Relaxed surfaces of YSr2Zn3PtK (P3m1)

Miller indices refer to the conventional cell with roughly a = 4.5 Å, c = 15.4 Å. A slab's termination, or an adsorbate's site, needn't be the most stable one. Unless it was free, the lattice is the bulk crystal's, which may come from another functional.

A (0001) slab (1 K, 1 Pt, 2 Sr, 1 Y and 3 Zn atoms), relaxed in r2SCAN with the first 4 atoms held:
8
Lattice="4.4543 0 0 -2.2272 3.8576 0 0 0 27.0178" pbc="T T F"
Y 0 0 11.435
Zn 0 2.572 13.11
Zn 2.227 1.286 13.173
Sr 0 0 15.252
Sr 0 0 7.827
Zn 2.227 1.286 9.805
Pt 0 2.572 9.773
K 2.227 1.286 19.068

A (0001) slab (1 K, 1 Pt, 2 Sr, 1 Y and 3 Zn atoms), relaxed in r2SCAN with the first 4 atoms held:
8
Lattice="4.4543 0 0 -2.2272 3.8576 0 0 0 27.0316" pbc="T T F"
Sr 0 0 11.78
Zn 2.227 1.286 13.802
Pt 0 2.572 13.837
Y 0 0 15.435
K 2.227 1.286 7.959
Zn 0 2.572 17.146
Zn 2.227 1.286 17.203
Sr 0 0 19.24

A (11-23) slab (6 K, 6 Pt, 12 Sr, 6 Y and 18 Zn atoms), relaxed in r2SCAN with the first 18 atoms held:
48
Lattice="7.7151 0 0 3.8576 16.84 0 0 0 28.7463" pbc="T T F"
K 1.286 4.508 12.326
Zn 5.143 10.919 12.671
Pt 2.572 10.951 12.685
Sr 3.858 16.805 12.789
Y 7.715 12.419 13.319
Sr 3.858 8.18 13.913
Zn 5.143 14.013 14.008
Zn 10.287 13.956 13.984
K 5.143 3.624 14.37
Zn 9.001 10.035 14.715
Pt 6.429 10.067 14.729
Sr 7.715 15.922 14.833
Y 3.858 11.535 15.363
Sr 7.715 7.296 15.957
Zn 6.429 13.072 16.028
Zn 9.001 13.13 16.053
K 1.286 2.74 16.415
Zn 5.143 9.152 16.76
Sr 7.702 10.899 7.902
Zn 5.017 13.114 8.639
Pt 10.214 12.833 8.878
Y 7.758 14.133 9.439
Sr 3.852 10.034 9.789
Zn 10.378 15.497 9.812
K 5.191 5.605 9.891
Zn 5.147 15.6 9.859
Pt 6.357 11.843 10.528
Sr 3.898 0.768 10.648
Zn 8.935 11.663 10.666
Y 3.789 13.244 11.399
Sr 7.664 9.031 11.881
Zn 6.411 14.897 11.981
Zn 8.991 14.988 12.025
Pt 2.551 9.141 16.852
Sr 3.867 15.075 16.911
Y 7.704 10.676 17.298
Sr 3.939 6.484 17.952
Zn 10.278 12.206 18.08
Zn 5.144 12.296 18.111
K 5.091 1.732 18.535
Pt 6.437 8.627 18.803
Zn 8.953 8.466 19.019
Sr 7.729 14.065 19.02
Y 3.899 9.846 19.322
Zn 6.52 11.073 20.033
Zn 9.013 11.138 20.078
K 1.184 0.605 20.739
Sr 3.888 13.048 20.961

A (11-20) slab (5 K, 5 Pt, 10 Sr, 5 Y and 15 Zn atoms), relaxed in r2SCAN with the first 8 atoms held:
40
Lattice="7.7151 0 0 0 15.4578 0 0 0 24.4687" pbc="T T F"
Zn 2.572 1.671 12.234
Zn 5.143 1.734 12.234
Sr 0 3.813 12.234
K 5.143 7.799 12.234
Sr 0 11.799 12.234
Zn 5.143 13.821 12.234
Pt 2.572 13.856 12.234
Y 0 15.454 12.234
K 4.911 7.792 7.444
Sr 0.053 3.67 7.705
Zn 5.074 14.211 7.677
Zn 2.69 1.444 7.756
Zn 5.176 1.543 7.776
Sr 0.076 11.88 7.84
Y 0.082 0.04 7.997
Pt 2.55 14.102 7.975
Sr 3.885 3.804 9.872
K 1.12 7.78 9.859
Sr 3.908 11.841 9.913
Pt 6.408 13.852 9.932
Zn 6.441 1.722 10.017
Zn 1.296 1.846 10.02
Zn 1.265 13.733 10.078
Y 3.817 15.455 10.139
Y 3.817 15.455 14.33
Zn 1.296 1.846 14.449
Zn 1.265 13.733 14.391
Zn 6.441 1.722 14.452
Pt 6.408 13.852 14.536
Sr 3.885 3.804 14.597
K 1.12 7.78 14.61
Sr 3.908 11.841 14.556
Y 0.082 0.04 16.472
Pt 2.55 14.102 16.494
Sr 0.076 11.88 16.628
Zn 2.69 1.444 16.713
Zn 5.176 1.543 16.692
Sr 0.053 3.67 16.764
Zn 5.074 14.211 16.792
K 4.911 7.792 17.025

A (11-22) slab (5 K, 5 Pt, 10 Sr, 5 Y and 15 Zn atoms), relaxed in r2SCAN with the first 14 atoms held:
40
Lattice="7.7151 0 0 0 16.0868 0 0 0 26.1892" pbc="T T F"
Zn 6.429 15.843 11.396
Zn 1.286 15.903 11.413
Sr 3.858 1.814 11.989
Sr 0 10.104 12.06
Zn 5.143 12.047 12.62
Pt 2.572 12.081 12.63
K 1.286 5.644 13.093
Y 0 13.617 13.072
Zn 2.572 15.226 13.536
Zn 5.143 15.286 13.553
Sr 0 1.197 14.129
Sr 3.858 9.488 14.2
Zn 1.286 11.43 14.76
Pt 6.429 11.464 14.77
Sr 0.065 11.411 7.886
Zn 5.047 13.658 8.332
K 1.258 7.041 8.527
Pt 2.527 13.481 8.596
Y 0.057 14.839 8.953
Zn 2.674 0.15 9.184
Zn 5.156 0.259 9.24
Sr 0.061 2.317 9.79
Sr 3.866 10.79 9.869
Pt 6.389 12.731 10.399
Zn 1.243 12.602 10.536
K 5.12 6.283 10.803
Y 3.818 14.185 11.052
Y 3.848 13.024 15.093
K 5.066 5.019 15.323
Zn 6.432 14.642 15.68
Zn 1.292 14.728 15.703
Sr 0.104 8.951 16.284
Sr 3.86 0.525 16.382
Pt 2.584 11.184 16.846
Zn 5.107 11.05 17.032
Y 0.043 12.469 17.2
K 1.131 4.213 17.604
Zn 2.658 13.77 17.773
Zn 5.143 13.857 17.782
Sr 0.029 15.853 18.415

A (10-11) slab (3 K, 3 Pt, 6 Sr, 3 Y and 9 Zn atoms), relaxed in r2SCAN with the first 10 atoms held:
24
Lattice="4.4543 0 0 2.2272 15.9319 0 0 0 26.8465" pbc="T T F"
Sr 2.227 10.514 11.523
Zn 2.227 0.126 11.581
Y 2.227 14.06 12.408
K 2.227 6.01 13.049
Sr 4.454 1.831 13.332
Pt 4.454 12.198 13.268
Zn 4.454 15.374 14.061
Zn 2.227 11.853 14.508
Sr 4.454 9.58 15.266
Zn 2.227 15.124 15.324
Sr 4.454 11.401 7.951
Y 4.454 14.902 8.843
K 4.454 6.973 9.133
Pt 2.227 13.122 9.456
Sr 2.227 2.709 9.681
Zn 4.454 0.401 10.26
Zn 4.454 12.779 10.786
Y 4.454 13.118 16.01
K 4.454 4.974 16.956
Pt 2.227 11.525 17.017
Sr 2.227 0.727 17.191
Zn 2.227 14.135 17.811
Zn 4.454 11.136 18.21
Zn 4.454 13.8 18.897

A (22-43) slab (10 K, 10 Pt, 20 Sr, 10 Y and 30 Zn atoms), relaxed in r2SCAN with the first 31 atoms held:
80
Lattice="7.7151 0 0 3.8576 31.6294 0 0 0 26.9344" pbc="T T F"
Sr 3.858 18.365 11.535
Zn 5.143 28.618 11.472
Pt 10.287 28.652 11.48
Y 7.715 30.215 11.818
Sr 7.715 10.592 12.134
Zn 6.429 0.222 12.171
Zn 1.286 0.283 12.185
K 9.001 22.261 12.377
Sr 3.858 2.315 12.624
Pt 2.572 12.602 12.568
Zn 5.143 12.568 12.561
Y 7.715 14.165 12.906
Sr 3.858 26.171 13.222
Zn 2.572 15.802 13.26
Zn 5.143 15.863 13.273
K 1.286 6.211 13.466
Zn 9.001 28.147 13.649
Sr 7.715 17.895 13.712
Pt 6.429 28.182 13.657
Y 3.858 29.744 13.994
Sr 3.858 10.121 14.311
Zn 6.429 31.381 14.348
Zn 9.001 31.442 14.361
K 5.143 21.791 14.554
Pt 6.429 12.132 14.745
Zn 9.001 12.098 14.738
Sr 7.715 1.845 14.801
Y 3.858 13.694 15.083
Zn 6.429 15.331 15.437
Zn 9.001 15.392 15.45
Sr 7.715 25.701 15.399
Sr 7.781 11.656 7.858
Zn 5.057 13.94 8.197
Pt 2.533 13.751 8.462
K 1.233 7.333 8.809
Y 7.79 15.132 8.779
Zn 2.681 16.56 8.872
Zn 5.161 16.652 8.914
Sr 3.959 27.201 8.965
Zn 8.961 29.363 9.233
Sr 7.764 18.733 9.319
Pt 6.427 29.337 9.477
Y 3.901 30.694 9.788
Zn 2.651 0.508 9.904
Sr 3.879 11.141 9.889
K 5.024 22.772 9.852
Zn 5.149 0.613 9.96
Pt 6.395 13.1 10.31
Sr 7.768 2.679 10.396
Zn 8.968 12.952 10.444
Y 3.807 14.611 10.863
Sr 7.733 26.705 11.004
K 5.104 6.692 11.143
Zn 6.431 16.322 11.117
Zn 9.004 16.437 11.146
K 5.05 5.738 15.735
Zn 5.113 27.585 15.728
Pt 10.257 27.656 15.89
Sr 3.863 17.358 16.009
Y 7.669 29.274 16.04
Sr 7.827 9.706 16.414
Zn 10.283 30.931 16.524
Zn 5.148 31.033 16.541
Pt 2.575 11.933 16.854
K 8.843 21.28 16.89
Sr 3.865 1.302 17.1
Zn 5.108 11.802 17.054
Y 7.751 13.276 17.117
Sr 3.934 25.252 17.501
Zn 2.651 14.608 17.64
Zn 5.153 14.741 17.637
Pt 6.399 27.489 17.857
K 1.114 5.047 18.07
Sr 7.771 16.787 18.086
Zn 8.92 27.478 18.145
Y 3.918 28.837 18.137
Zn 6.526 30.159 18.672
Zn 9.013 30.259 18.665
Sr 7.755 0.652 19.188
K 4.884 20.434 19.177

A (11-21) slab (5 K, 5 Pt, 10 Sr, 5 Y and 15 Zn atoms), relaxed in r2SCAN with the first 14 atoms held:
40
Lattice="7.7151 0 0 3.8576 15.6174 0 0 0 26.0116" pbc="T T F"
Sr 7.715 3.139 11.05
K 5.143 7.084 11.618
Sr 7.715 11.043 12.189
Zn 5.143 13.044 12.477
Pt 10.287 13.079 12.482
Y 7.715 14.661 12.71
Zn 6.429 0.701 12.949
Zn 1.286 0.763 12.958
Sr 3.858 2.821 13.254
K 9.001 6.766 13.823
Sr 3.858 10.726 14.393
Zn 9.001 12.727 14.682
Pt 6.429 12.761 14.687
Y 3.858 14.344 14.914
Sr 7.786 11.801 7.848
Zn 5.056 14.105 8.029
Pt 10.248 13.931 8.307
Zn 6.539 1.144 8.518
Y 7.789 15.331 8.527
Zn 1.304 1.24 8.552
Sr 3.906 3.346 8.808
K 8.869 7.424 9.051
Sr 3.876 11.429 9.911
Pt 6.394 13.406 10.192
Zn 8.968 13.276 10.34
Y 3.808 14.961 10.643
Zn 2.574 1.071 10.774
Zn 5.148 1.185 10.795
Zn 2.586 0.427 15.161
Zn 5.151 0.511 15.173
Sr 7.73 2.462 15.59
K 5 6.445 16.192
Sr 7.823 10.465 16.525
Pt 10.288 12.723 16.805
Zn 5.108 12.612 17.017
Y 7.756 14.086 16.959
Zn 10.369 15.45 17.401
Zn 5.156 15.576 17.387
Sr 3.916 2.038 17.716
K 8.762 5.776 18.533

A (11-21) slab (5 K, 5 Pt, 10 Sr, 5 Y and 15 Zn atoms), relaxed in r2SCAN with the first 14 atoms held:
40
Lattice="7.7151 0 0 3.8576 15.6174 0 0 0 26.0136" pbc="T T F"
Y 7.715 14.661 11.076
Zn 6.429 0.701 11.315
Zn 1.286 0.763 11.324
Sr 3.858 2.821 11.62
K 9.001 6.766 12.189
Sr 3.858 10.726 12.759
Zn 9.001 12.727 13.048
Pt 6.429 12.761 13.053
Y 3.858 14.344 13.281
Zn 2.572 0.384 13.519
Zn 5.143 0.446 13.528
Sr 7.715 2.503 13.825
K 5.143 6.449 14.393
Sr 7.715 10.408 14.964
K 8.824 7.745 7.536
Sr 3.968 11.423 8.429
Zn 8.941 13.663 8.521
Pt 6.411 13.595 8.824
Zn 2.664 0.827 9.031
Y 3.915 14.993 9.024
Zn 5.162 0.937 9.076
Sr 7.775 3.03 9.367
K 5.046 7.055 9.824
Sr 7.759 11.106 10.475
Pt 10.272 13.111 10.763
Zn 5.133 13.009 10.891
Zn 5.112 12.325 15.155
Pt 10.255 12.395 15.312
Y 7.67 14.019 15.354
Zn 6.425 0.109 15.723
Zn 1.291 0.199 15.731
Sr 3.86 2.131 16.156
K 8.844 6.05 16.897
Sr 3.918 10.139 17.068
Pt 6.387 12.362 17.287
Y 3.909 13.738 17.472
Zn 8.908 12.385 17.577
Zn 6.522 15.086 17.914
Zn 9.009 15.196 17.9
Sr 7.76 1.628 18.288

A (22-41) slab (10 K, 10 Pt, 20 Sr, 10 Y and 30 Zn atoms), relaxed in r2SCAN with the first 32 atoms held:
80
Lattice="7.7151 0 0 3.8576 30.9958 0 0 0 26.3796" pbc="T T F"
Sr 3.858 27.026 11.112
Zn 9.001 29.043 11.257
Pt 6.429 29.078 11.26
Y 3.858 30.672 11.375
Zn 2.572 1.347 11.495
Zn 5.143 1.409 11.5
Sr 7.715 3.483 11.649
K 5.143 7.459 11.935
Sr 7.715 11.448 12.223
Pt 2.572 13.5 12.371
Zn 5.143 13.465 12.368
Y 7.715 15.094 12.485
Zn 2.572 16.765 12.606
Zn 5.143 16.827 12.61
Sr 7.715 18.901 12.76
K 5.143 22.877 13.046
Sr 7.715 26.866 13.334
Zn 5.143 28.883 13.479
Pt 10.287 28.918 13.481
Y 7.715 30.512 13.596
Zn 1.286 1.249 13.721
Zn 6.429 1.187 13.717
Sr 3.858 3.323 13.87
K 1.286 7.299 14.157
Sr 3.858 11.288 14.444
Pt 6.429 13.34 14.592
Zn 9.001 13.305 14.59
Y 3.858 14.934 14.707
Zn 6.429 16.605 14.827
Zn 9.001 16.667 14.832
Sr 3.858 18.741 14.981
K 9.001 22.717 15.268
Sr 7.789 11.877 7.846
Zn 5.061 14.19 7.855
Pt 2.537 14.043 8.146
Zn 2.685 16.859 8.129
Zn 5.169 16.953 8.152
Sr 7.756 19.084 8.233
Y 7.791 15.447 8.273
K 4.896 23.251 8.264
Sr 7.806 27.239 8.991
Zn 5.095 29.404 8.955
Zn 6.497 1.299 9.203
Pt 10.279 29.481 9.181
Zn 1.278 1.443 9.254
Y 7.742 30.851 9.3
Sr 3.906 3.502 9.401
K 1.163 7.602 9.367
Sr 3.878 11.662 9.93
Pt 6.395 13.648 10.065
Zn 8.971 13.532 10.221
Y 3.81 15.244 10.4
Zn 6.434 16.98 10.403
Zn 9.01 17.101 10.413
Sr 3.88 19.067 10.395
K 8.821 23.005 10.637
Zn 8.982 28.632 15.62
Sr 3.914 26.743 15.661
Y 3.812 30.355 15.683
Pt 6.407 28.764 15.784
Zn 2.585 1.073 15.929
Zn 5.157 1.198 15.933
Sr 7.742 3.136 16.226
K 5.012 7.137 16.527
Sr 7.828 11.17 16.586
Pt 2.57 13.445 16.708
Y 7.744 14.809 16.784
Zn 5.101 13.328 16.918
Zn 2.64 16.229 17.087
Zn 5.136 16.368 17.06
Sr 7.759 18.437 17.205
K 5.046 22.497 17.723
Sr 7.781 26.628 17.713
Pt 10.266 28.847 17.747
Y 7.809 30.25 17.823
Zn 5.074 28.959 18.062
Zn 6.562 0.624 18.168
Zn 1.334 0.733 18.157
Sr 3.93 2.862 18.367
K 1.071 6.667 18.908

A (22-41) slab (10 K, 10 Pt, 20 Sr, 10 Y and 30 Zn atoms), relaxed in r2SCAN with the first 32 atoms held:
80
Lattice="7.7151 0 0 3.8576 30.9958 0 0 0 26.3806" pbc="T T F"
K 5.143 22.877 11.112
Sr 7.715 26.866 11.4
Zn 5.143 28.883 11.545
Pt 10.287 28.918 11.547
Y 7.715 30.512 11.662
Zn 1.286 1.249 11.787
Zn 6.429 1.187 11.783
Sr 3.858 3.323 11.936
K 1.286 7.299 12.223
Sr 3.858 11.288 12.51
Pt 6.429 13.34 12.658
Zn 9.001 13.305 12.656
Y 3.858 14.934 12.773
Zn 6.429 16.605 12.893
Zn 9.001 16.667 12.898
Sr 3.858 18.741 13.047
K 9.001 22.717 13.334
Sr 3.858 26.706 13.621
Zn 9.001 28.723 13.766
Pt 6.429 28.758 13.769
Y 3.858 30.352 13.884
Zn 2.572 1.027 14.004
Zn 5.143 1.089 14.008
Sr 7.715 3.163 14.158
K 5.143 7.139 14.444
Sr 7.715 11.128 14.732
Zn 5.143 13.145 14.877
Pt 2.572 13.18 14.879
Y 7.715 14.774 14.994
Zn 2.572 16.445 15.115
Zn 5.143 16.507 15.119
Sr 7.715 18.581 15.269
K 1.137 7.896 7.524
Sr 3.945 11.687 8.13
Zn 8.944 14.024 8.133
Pt 6.418 13.889 8.426
Zn 6.557 16.703 8.416
Zn 9.042 16.788 8.434
Sr 3.913 18.926 8.54
Y 3.953 15.286 8.55
K 8.904 23.071 8.641
Zn 8.952 29.242 9.242
Sr 3.949 27.074 9.289
Zn 2.64 1.132 9.491
Zn 5.139 1.271 9.541
Pt 6.421 29.325 9.469
Y 3.883 30.688 9.587
Sr 7.768 3.367 9.673
K 5.062 7.431 9.852
Sr 7.771 11.503 10.191
Pt 2.555 13.518 10.364
Zn 5.128 13.368 10.499
Y 7.673 15.081 10.685
Zn 2.583 16.801 10.687
Zn 5.16 16.935 10.701
Sr 7.749 18.896 10.685
K 4.965 22.531 15.734
Sr 7.76 26.563 15.938
Zn 5.12 28.464 15.905
Y 7.67 30.18 15.972
Pt 10.261 28.58 16.063
Zn 6.429 0.909 16.221
Zn 1.298 1.007 16.22
Sr 3.867 2.965 16.505
Sr 3.951 11.029 16.845
K 1.138 6.95 16.962
Pt 6.421 13.278 16.993
Y 3.884 14.649 17.073
Zn 8.951 13.166 17.204
Zn 8.99 16.21 17.345
Zn 6.494 16.067 17.372
Sr 3.897 18.27 17.508
Sr 3.917 26.453 18.006
Pt 6.399 28.669 18.031
K 8.752 22.317 18.099
Y 3.93 30.066 18.112
Zn 8.921 28.761 18.34
Zn 5.169 0.551 18.434
Zn 2.684 0.446 18.452
Sr 7.77 2.628 18.659

A (01-12) slab (3 K, 3 Pt, 6 Sr, 3 Y and 9 Zn atoms), relaxed in r2SCAN with the first 8 atoms held:
24
Lattice="4.4543 0 0 0 17.2762 0 0 0 25.4936" pbc="T T F"
Y 2.227 1.72 11.232
Zn 0 3.792 11.634
Zn 2.227 4.423 12.757
Sr 2.227 15.725 12.864
Sr 0 6.857 12.979
Pt 0 0.863 13.096
K 0 11.572 13.5
Zn 2.227 1.406 14.262
Y 0 0.122 7.976
Zn 2.227 2.094 8.279
Zn 0 2.758 9.291
Sr 2.227 5.162 9.541
Sr 0 14.096 9.498
Pt 2.227 16.432 9.538
K 2.227 9.746 9.884
Zn 0 16.969 10.823
Y 0 3.408 14.528
Zn 2.227 5.409 15.213
Zn 0 6.126 16.146
Pt 2.227 2.908 16.335
Sr 0 0.47 16.463
Sr 2.227 8.413 16.524
K 2.227 13.435 17.076
Zn 0 3.761 17.4

A (01-13) slab (4 K, 4 Pt, 8 Sr, 4 Y and 12 Zn atoms), relaxed in r2SCAN with the first 16 atoms held:
32
Lattice="4.4543 0 0 -2.2272 19.3099 0 0 0 30.1489" pbc="T T F"
Pt 0 18.798 12.055
Sr 2.227 16.381 12.258
Zn 0 0.231 13.105
Y 2.227 2.309 13.155
Zn 0 4.42 13.181
K 0 12.408 13.626
Sr 0 7.676 13.956
Zn 2.227 5.241 14.173
Pt 0 1.8 15.143
Sr 0 18.693 15.346
Zn 2.227 2.543 16.193
Y 0 4.621 16.243
Zn 2.227 6.732 16.269
K 2.227 14.72 16.714
Sr 2.227 9.988 17.044
Zn 0 7.553 17.261
Sr 0 3.083 7.919
Zn 2.227 2.148 10.023
Y 0 0.134 10.258
K 2.228 9.896 10.425
Sr 2.227 5.409 10.883
Zn 0 2.995 11.074
Pt 2.228 3.993 18.305
Sr 0 1.636 18.4
Y 2.228 6.734 19.191
Zn 0.001 4.677 19.362
Zn 0 8.846 19.521
K 0 17.401 20.103
Zn 2.227 9.572 20.344
Pt 0 6.531 21.1
Sr 2.228 4.189 21.62
Zn 2.227 7.463 22.029
